Relaxed structures: I-42d ZnGeAs2(110) on Pnma NdRhO3(100)

2 cells of ZnGeAs2(110) on 2 of NdRhO3(100), with [1-10] along [010]; the film is strained by −2.9% and −4.3% in the plane and +2.6% along its normal. The learned potential PET-MAD placed the film on the substrate, for up to three pairs of terminations. DFT then relaxed up to 6 Å on each side of the interface, with the rest of the substrate held and the rest of the film rigid, and the same atoms of each slab alone.

The interface (48 As, 24 Ge, 32 Nd, 96 O, 32 Rh and 24 Zn atoms), relaxed in r2SCAN+rVV10:
256
Lattice="0 7.7688 0 -10.6843 0 0 0 0 60.48" pbc="T T F"
O -6.232 0.139 6.699
O -0.89 0.139 6.699
O -6.233 3.74 6.702
O -0.891 3.74 6.702
Nd -10.619 5.823 7.281
Nd -5.277 5.823 7.281
O -8.36 1.937 7.523
O -3.018 1.937 7.523
Rh -7.838 0.076 7.817
Rh -2.496 0.076 7.817
Rh -7.841 3.796 7.817
Rh -2.499 3.796 7.817
O -7.502 5.822 7.855
O -2.159 5.822 7.855
Nd -5.384 1.939 7.959
Nd -0.042 1.939 7.959
O -9.66 4.241 8.891
O -4.318 4.241 8.891
O -9.657 7.4 8.893
O -4.315 7.4 8.893
O -7.039 0.324 9.63
O -1.696 0.324 9.63
O -7.04 3.563 9.633
O -1.698 3.563 9.633
Nd -8.158 5.825 10.241
Nd -2.816 5.825 10.241
O -10.144 1.94 10.36
O -4.802 1.94 10.36
Rh -10.665 0.004 10.657
Rh -5.322 0.004 10.657
Rh -10.664 3.874 10.659
Rh -5.322 3.874 10.659
O -5.872 5.824 10.85
O -0.53 5.824 10.85
Nd -7.916 1.942 11.134
Nd -2.574 1.942 11.134
O -8.999 4.293 11.863
O -3.657 4.293 11.863
O -8.999 7.36 11.863
O -3.657 7.36 11.863
O -6.328 0.408 12.491
O -0.986 0.408 12.491
O -6.328 3.476 12.491
O -0.986 3.476 12.491
Nd -10.55 5.827 13.186
Nd -5.208 5.827 13.186
O -8.6 1.942 13.438
O -3.257 1.942 13.438
Rh -8.013 0 13.633
Rh -2.671 0 13.633
Rh -8.013 3.884 13.633
Rh -2.671 3.884 13.633
O -7.427 5.827 13.827
O -2.085 5.827 13.827
Nd -5.477 1.942 14.079
Nd -0.135 1.942 14.079
O -9.698 4.293 14.774
O -4.356 4.293 14.774
O -9.698 7.36 14.774
O -4.356 7.36 14.774
O -7.027 0.408 15.402
O -1.685 0.408 15.402
O -7.027 3.476 15.402
O -1.685 3.476 15.402
Nd -8.148 5.827 16.098
Nd -2.806 5.827 16.098
O -10.098 1.942 16.35
O -4.756 1.942 16.35
Rh -5.342 0 16.544
Rh 0 0 16.544
Rh -5.342 3.884 16.544
Rh 0 3.884 16.544
O -5.928 5.827 16.738
O -0.586 5.827 16.738
Nd -7.879 1.942 16.99
Nd -2.537 1.942 16.99
O -8.999 4.293 17.686
O -3.657 4.293 17.686
O -8.999 7.36 17.686
O -3.657 7.36 17.686
O -6.328 0.408 18.314
O -0.986 0.408 18.314
O -6.328 3.476 18.314
O -0.986 3.476 18.314
Nd -10.55 5.827 19.009
Nd -5.208 5.827 19.009
O -8.6 1.942 19.261
O -3.257 1.942 19.261
Rh -8.013 0 19.455
Rh -2.671 0 19.455
Rh -8.013 3.884 19.455
Rh -2.671 3.884 19.455
O -7.427 5.827 19.649
O -2.085 5.827 19.649
Nd -5.477 1.942 19.901
Nd -0.135 1.942 19.901
O -9.698 4.293 20.597
O -4.356 4.293 20.597
O -9.698 7.36 20.597
O -4.356 7.36 20.597
O -7.027 0.408 21.225
O -1.685 0.408 21.225
O -7.027 3.476 21.225
O -1.685 3.476 21.225
Nd -8.148 5.827 21.921
Nd -2.806 5.827 21.921
O -10.098 1.942 22.173
O -4.756 1.942 22.173
Rh -5.342 0 22.367
Rh 0 0 22.367
Rh -5.342 3.884 22.367
Rh 0 3.884 22.367
O -5.928 5.827 22.561
O -0.586 5.827 22.561
Nd -7.879 1.942 22.813
Nd -2.537 1.942 22.813
O -8.999 4.293 23.509
O -3.657 4.293 23.509
O -8.999 7.36 23.509
O -3.657 7.36 23.509
O -6.326 0.417 24.125
O -0.987 0.399 24.125
O -6.343 3.504 24.129
O -0.982 3.485 24.12
Nd -10.591 5.835 24.873
Nd -5.266 5.833 24.899
O -8.601 1.944 25.086
O -3.255 1.953 25.104
Rh -2.679 3.89 25.25
Rh -8.022 0.009 25.252
Rh -2.677 0.022 25.269
Rh -8.045 3.883 25.272
O -7.52 5.831 25.478
O -2.151 5.84 25.457
Nd -5.49 1.99 25.714
Nd -0.145 1.953 25.706
O -9.708 4.23 26.394
O -4.34 4.204 26.368
O -9.679 7.407 26.385
O -4.336 7.435 26.387
O -7.008 0.442 27.001
O -1.714 0.461 27.056
O -7.087 3.513 27.073
O -1.701 3.528 27.063
Nd -2.784 5.751 27.735
Nd -8.196 5.779 27.756
O -5.829 5.891 27.771
O -0.471 5.899 27.933
O -10.147 2.003 27.966
O -4.933 2.006 28.055
Rh -5.362 0.004 28.179
Rh -10.666 0.068 28.227
Rh -0.029 3.959 28.247
Rh -5.396 4.027 28.266
Nd -7.91 1.872 28.523
Nd -2.693 1.978 28.486
O -8.911 7.48 29.225
O -3.643 4.07 29.32
O -3.664 7.328 29.318
O -9.006 3.854 29.444
As -6.352 5.017 30.384
As -0.673 1.039 30.51
As -0.755 4.93 30.587
As -5.869 1.003 30.662
Ge -9.993 3.076 30.835
Ge -4.625 6.712 30.752
Zn -9.888 6.872 30.806
Zn -4.705 3.281 30.861
Ge -7.271 0.837 32.671
Zn -1.81 0.812 32.661
As -3.284 2.756 32.749
Zn -7.065 4.634 32.709
Ge -1.96 4.738 32.713
As -8.599 2.825 32.797
As -8.548 6.58 32.773
As -3.281 6.713 32.763
As -5.983 0.873 34.748
As -0.621 4.755 34.749
As -0.586 0.869 34.78
Zn -9.908 2.827 34.827
Ge -4.553 2.782 34.808
As -5.886 4.758 34.815
Ge -9.887 6.68 34.791
Zn -4.554 6.738 34.817
Zn -7.213 0.852 36.84
Ge -1.871 0.854 36.846
As -3.255 2.795 36.835
Ge -7.213 4.738 36.846
Zn -1.871 4.737 36.84
As -8.597 6.679 36.835
As -8.592 2.798 36.85
As -3.25 6.683 36.85
As -5.93 0.851 38.903
As -0.576 0.853 38.886
Ge -9.885 2.795 38.892
Zn -4.543 2.79 38.895
As -5.918 4.737 38.886
As -0.587 4.735 38.903
Zn -9.885 6.674 38.895
Ge -4.543 6.68 38.892
Ge -7.213 0.854 40.949
Zn -1.871 0.852 40.942
As -8.597 2.795 40.937
Zn -7.213 4.737 40.942
Ge -1.871 4.738 40.949
As -3.255 6.679 40.937
As -3.25 2.798 40.953
As -8.592 6.683 40.953
As -5.918 0.853 42.988
As -0.587 0.851 43.005
Zn -9.885 2.79 42.997
Ge -4.543 2.795 42.994
As -5.93 4.735 43.005
As -0.576 4.737 42.988
Ge -9.885 6.68 42.994
Zn -4.543 6.674 42.997
Zn -7.213 0.852 45.044
As -3.255 2.795 45.039
Zn -1.871 4.737 45.044
As -8.597 6.679 45.039
Ge -1.871 0.854 45.051
As -8.592 2.798 45.055
Ge -7.213 4.738 45.051
As -3.25 6.683 45.055
As -5.93 0.851 47.107
As -0.576 0.853 47.09
Ge -9.885 2.795 47.096
Zn -4.543 2.79 47.099
As -5.918 4.737 47.09
As -0.587 4.735 47.107
Zn -9.885 6.674 47.099
Ge -4.543 6.68 47.096
Ge -7.219 0.838 49.135
Zn -1.888 0.863 49.115
Zn -7.23 4.748 49.115
Ge -1.877 4.722 49.135
As -8.605 2.789 49.175
As -3.287 2.797 49.156
As -8.629 6.682 49.156
As -3.263 6.673 49.175
As -5.909 0.835 51.151
As -0.6 0.917 51.179
Ge -4.58 2.828 51.229
As -0.567 4.719 51.151
As -5.942 4.801 51.179
Ge -9.922 6.713 51.229
Zn -9.784 2.811 51.374
Zn -4.442 6.695 51.374
Ge -2.33 0.743 52.83
Zn -7.616 0.913 52.825
Ge -7.672 4.627 52.83
Zn -2.274 4.797 52.825
As -3.484 2.755 53.394
As -8.826 6.639 53.394
As -8.799 2.799 53.668
As -3.457 6.684 53.668

The strained slab of I-42d ZnGeAs2(110) alone (48 As, 24 Ge and 24 Zn atoms), relaxed in r2SCAN+rVV10:
96
Lattice="0 7.7688 0 -10.6843 0 0 0 0 38.4" pbc="T T F"
As -0.807 0.917 7.493
As -6.15 4.801 7.493
As -6.183 0.873 7.761
As -0.841 4.758 7.761
Ge -10.354 2.745 8.323
Ge -5.012 6.629 8.323
Zn -4.983 2.907 8.354
Zn -10.325 6.792 8.354
Zn -1.766 0.939 9.801
Zn -7.109 4.823 9.801
Ge -7.28 0.936 9.932
Ge -1.938 4.82 9.932
As -3.265 2.822 10.011
As -8.627 2.929 9.975
As -8.607 6.706 10.011
As -3.285 6.814 9.975
As -5.984 0.913 11.995
As -0.607 0.9 11.992
Ge -4.566 2.832 12.041
As -5.949 4.784 11.992
As -0.641 4.798 11.995
Ge -9.908 6.716 12.041
Zn -9.921 2.869 12.051
Zn -4.578 6.753 12.051
Zn -7.229 0.91 14.07
Ge -1.887 0.912 14.076
As -8.608 2.856 14.08
As -3.27 2.853 14.064
Ge -7.229 4.796 14.076
Zn -1.887 4.795 14.07
As -8.612 6.737 14.064
As -3.266 6.741 14.08
As -5.945 0.909 16.132
As -0.592 0.911 16.116
Zn -4.558 2.848 16.124
Ge -9.901 2.853 16.122
As -5.934 4.795 16.116
As -0.603 4.793 16.132
Zn -9.9 6.732 16.124
Ge -4.558 6.738 16.122
Ge -7.229 0.912 18.178
Zn -1.887 0.91 18.172
As -8.612 2.853 18.166
As -3.266 2.856 18.182
Zn -7.229 4.795 18.172
Ge -1.887 4.796 18.178
As -8.608 6.741 18.182
As -3.27 6.737 18.166
As -5.934 0.911 20.218
As -0.603 0.909 20.235
Zn -9.9 2.848 20.227
Ge -4.558 2.853 20.224
As -5.945 4.793 20.235
As -0.592 4.795 20.218
Ge -9.901 6.738 20.224
Zn -4.558 6.732 20.227
Zn -7.229 0.91 22.274
Ge -1.887 0.912 22.28
As -8.608 2.856 22.284
As -3.27 2.853 22.269
Ge -7.229 4.796 22.28
Zn -1.887 4.795 22.274
As -8.612 6.737 22.269
As -3.266 6.741 22.284
As -5.945 0.909 24.337
As -0.592 0.911 24.32
Zn -4.558 2.848 24.329
Ge -9.901 2.853 24.326
As -5.934 4.795 24.32
As -0.603 4.793 24.337
Zn -9.9 6.732 24.329
Ge -4.558 6.738 24.326
Zn -1.904 0.921 26.345
Zn -7.246 4.806 26.345
Ge -7.235 0.896 26.365
As -8.621 2.847 26.405
As -3.302 2.855 26.386
Ge -1.893 4.78 26.365
As -8.645 6.74 26.386
As -3.279 6.731 26.405
As -5.925 0.893 28.381
As -0.616 0.975 28.409
As -0.583 4.777 28.381
As -5.958 4.859 28.409
Ge -4.596 2.886 28.459
Ge -9.938 6.771 28.459
Zn -9.8 2.869 28.604
Zn -4.458 6.753 28.604
Ge -2.345 0.801 30.06
Zn -7.631 0.971 30.054
Ge -7.688 4.685 30.06
Zn -2.289 4.855 30.054
As -3.5 2.812 30.623
As -8.842 6.697 30.623
As -8.815 2.857 30.897
As -3.473 6.742 30.897

The interface (48 As, 24 Ge, 32 Nd, 96 O, 32 Rh and 24 Zn atoms), relaxed in r2SCAN+rVV10:
256
Lattice="0 7.7688 0 -10.6843 0 0 0 0 60.48" pbc="T T F"
O -9.947 3.733 6.635
O -4.605 3.733 6.635
O -6.288 0.103 6.664
O -0.945 0.103 6.664
Nd -5.366 5.808 7.324
Nd -0.024 5.808 7.324
O -8.24 1.857 7.417
O -2.898 1.857 7.417
O -7.682 5.692 7.784
O -2.34 5.692 7.784
Rh -7.896 7.741 7.811
Rh -2.554 7.741 7.811
Nd -5.469 1.9 7.892
Nd -0.127 1.9 7.892
Rh -8.351 3.689 7.885
Rh -3.009 3.689 7.885
O -9.703 7.432 8.857
O -4.361 7.432 8.857
O -9.689 4.467 9.096
O -4.347 4.467 9.096
O -6.922 3.406 9.44
O -1.58 3.406 9.44
O -7.043 0.295 9.608
O -1.701 0.295 9.608
O -10.122 1.937 10.322
O -4.78 1.937 10.322
Nd -8.109 5.853 10.27
Nd -2.767 5.853 10.27
Rh -10.659 0.008 10.653
Rh -5.317 0.008 10.653
Rh -10.675 3.849 10.699
Rh -5.332 3.849 10.699
O -5.87 5.814 10.87
O -0.528 5.814 10.87
Nd -7.881 1.961 11.094
Nd -2.539 1.961 11.094
O -8.999 4.293 11.861
O -3.657 4.293 11.861
O -8.999 7.36 11.861
O -3.657 7.36 11.861
O -6.328 0.408 12.489
O -0.986 0.408 12.489
O -6.328 3.476 12.489
O -0.986 3.476 12.489
Nd -10.55 5.827 13.185
Nd -5.208 5.827 13.185
O -8.6 1.942 13.437
O -3.257 1.942 13.437
Rh -8.013 0 13.631
Rh -2.671 0 13.631
Rh -8.013 3.884 13.631
Rh -2.671 3.884 13.631
O -7.427 5.827 13.825
O -2.085 5.827 13.825
Nd -5.477 1.942 14.077
Nd -0.135 1.942 14.077
O -9.698 4.293 14.773
O -4.356 4.293 14.773
O -9.698 7.36 14.773
O -4.356 7.36 14.773
O -7.027 0.408 15.4
O -1.685 0.408 15.4
O -7.027 3.476 15.4
O -1.685 3.476 15.4
Nd -8.148 5.827 16.096
Nd -2.806 5.827 16.096
O -10.098 1.942 16.348
O -4.756 1.942 16.348
Rh -5.342 0 16.542
Rh 0 0 16.542
Rh -5.342 3.884 16.542
Rh 0 3.884 16.542
O -5.928 5.827 16.736
O -0.586 5.827 16.736
Nd -7.879 1.942 16.988
Nd -2.537 1.942 16.988
O -8.999 4.293 17.684
O -3.657 4.293 17.684
O -8.999 7.36 17.684
O -3.657 7.36 17.684
O -6.328 0.408 18.312
O -0.986 0.408 18.312
O -6.328 3.476 18.312
O -0.986 3.476 18.312
Nd -10.55 5.827 19.008
Nd -5.208 5.827 19.008
O -8.6 1.942 19.26
O -3.257 1.942 19.26
Rh -8.013 0 19.454
Rh -2.671 0 19.454
Rh -8.013 3.884 19.454
Rh -2.671 3.884 19.454
O -7.427 5.827 19.648
O -2.085 5.827 19.648
Nd -5.477 1.942 19.9
Nd -0.135 1.942 19.9
O -9.698 4.293 20.596
O -4.356 4.293 20.596
O -9.698 7.36 20.596
O -4.356 7.36 20.596
O -7.027 0.408 21.223
O -1.685 0.408 21.223
O -7.027 3.476 21.223
O -1.685 3.476 21.223
Nd -8.148 5.827 21.919
Nd -2.806 5.827 21.919
O -10.098 1.942 22.171
O -4.756 1.942 22.171
Rh -5.342 0 22.365
Rh 0 0 22.365
Rh -5.342 3.884 22.365
Rh 0 3.884 22.365
O -5.928 5.827 22.559
O -0.586 5.827 22.559
Nd -7.879 1.942 22.811
Nd -2.537 1.942 22.811
O -8.999 4.293 23.507
O -3.657 4.293 23.507
O -8.999 7.36 23.507
O -3.657 7.36 23.507
O -6.33 0.382 24.142
O -0.958 0.418 24.119
O -6.345 3.513 24.161
O -0.999 3.474 24.152
Nd -10.562 5.801 24.817
Nd -5.205 5.829 24.844
O -8.596 1.956 25.073
O -3.3 1.918 25.173
Rh -2.656 7.734 25.243
Rh -8.049 3.916 25.329
Rh -2.71 3.872 25.285
Rh -8.044 7.761 25.292
O -2.092 5.799 25.499
O -7.438 5.842 25.592
Nd -5.559 1.943 25.704
Nd -0.112 1.918 25.731
O -9.713 7.34 26.38
O -4.275 7.38 26.389
O -4.358 4.327 26.521
O -9.7 4.355 26.531
O -1.733 3.477 26.988
O -1.657 0.267 27.093
O -7.171 0.385 27.145
O -7.147 3.587 27.136
Nd -2.817 5.862 27.731
Nd -8.284 5.871 27.776
O -9.975 1.87 27.944
O -5.034 2.001 27.972
Rh -5.502 0.021 28.312
Nd -2.788 1.847 28.252
Rh -10.633 3.758 28.309
Rh -10.641 7.725 28.302
Rh -5.364 3.965 28.364
Nd -7.813 1.984 28.711
O -0.654 5.741 28.706
O -6.079 5.868 28.813
O -3.701 7.604 29.396
O -8.912 7.619 29.469
O -1.287 2.904 29.677
O -6.553 3.694 29.978
As -3.752 4.342 30.379
As -4.961 0.173 30.706
As -9.437 4.038 30.686
Ge -5.844 5.49 30.687
Zn -0.579 5.662 30.703
As -10.043 0.025 30.906
Ge -0.31 2.281 31.04
Zn -5.329 2.573 31.188
Ge -3.246 7.741 32.72
As -1.814 5.782 32.826
As -7.035 5.864 32.817
Zn -8.452 0.033 32.859
As -1.756 1.894 32.944
As -7.005 2 32.906
Zn -3.168 3.801 32.938
Ge -8.436 3.95 32.939
As -9.742 0.003 34.929
Ge -0.478 5.819 34.902
Zn -5.795 5.891 34.943
As -4.33 7.765 34.913
Ge -5.776 1.887 34.982
Zn -0.457 1.944 34.972
As -9.758 3.888 34.96
As -4.474 3.891 34.969
Ge -8.468 0.005 37.002
Zn -3.126 0.003 36.995
As -7.085 1.945 36.99
As -1.747 1.949 37.006
Zn -8.468 3.888 36.995
Ge -3.126 3.889 37.002
As -7.089 5.833 37.006
As -1.743 5.83 36.99
As -9.764 0.004 39.042
Ge -0.455 1.946 39.047
As -4.421 3.888 39.042
Ge -5.797 5.83 39.047
As -4.41 0.002 39.058
Zn -5.797 1.941 39.05
As -9.752 3.886 39.058
Zn -0.455 5.825 39.05
Zn -8.468 0.003 41.097
Ge -3.126 0.005 41.104
As -7.089 1.949 41.108
As -1.743 1.945 41.092
Ge -8.468 3.889 41.104
Zn -3.126 3.888 41.097
As -7.085 5.83 41.092
As -1.747 5.833 41.108
As -4.421 0.004 43.144
Ge -5.797 1.946 43.149
As -9.764 3.888 43.144
Ge -0.455 5.83 43.149
As -9.752 0.002 43.16
Zn -0.455 1.941 43.152
As -4.41 3.886 43.16
Zn -5.797 5.825 43.152
Ge -8.468 0.005 45.206
Zn -3.126 0.003 45.2
As -7.085 1.945 45.194
As -1.747 1.949 45.21
Zn -8.468 3.888 45.2
Ge -3.126 3.889 45.206
As -7.089 5.833 45.21
As -1.743 5.83 45.194
As -9.764 0.004 47.246
As -4.421 3.888 47.246
As -4.41 0.002 47.262
Zn -5.797 1.941 47.254
Ge -0.455 1.946 47.252
As -9.752 3.886 47.262
Ge -5.797 5.83 47.252
Zn -0.455 5.825 47.254
Zn -8.451 0.014 49.271
As -7.053 1.948 49.312
As -1.734 1.94 49.33
Ge -8.462 3.873 49.29
Zn -3.109 3.899 49.271
As -7.076 5.824 49.33
As -1.711 5.833 49.312
Ge -3.12 7.757 49.29
As -9.739 0.067 51.335
As -9.772 3.87 51.307
As -4.397 3.952 51.335
As -4.43 7.755 51.307
Ge -5.759 1.979 51.384
Ge -0.417 5.864 51.384
Zn -0.555 1.962 51.529
Zn -5.897 5.846 51.529
Zn -2.724 0.064 52.98
Ge -2.668 3.778 52.986
Zn -8.066 3.948 52.98
Ge -8.01 7.662 52.986
As -6.855 1.905 53.549
As -1.513 5.79 53.549
As -1.54 1.95 53.823
As -6.882 5.834 53.823
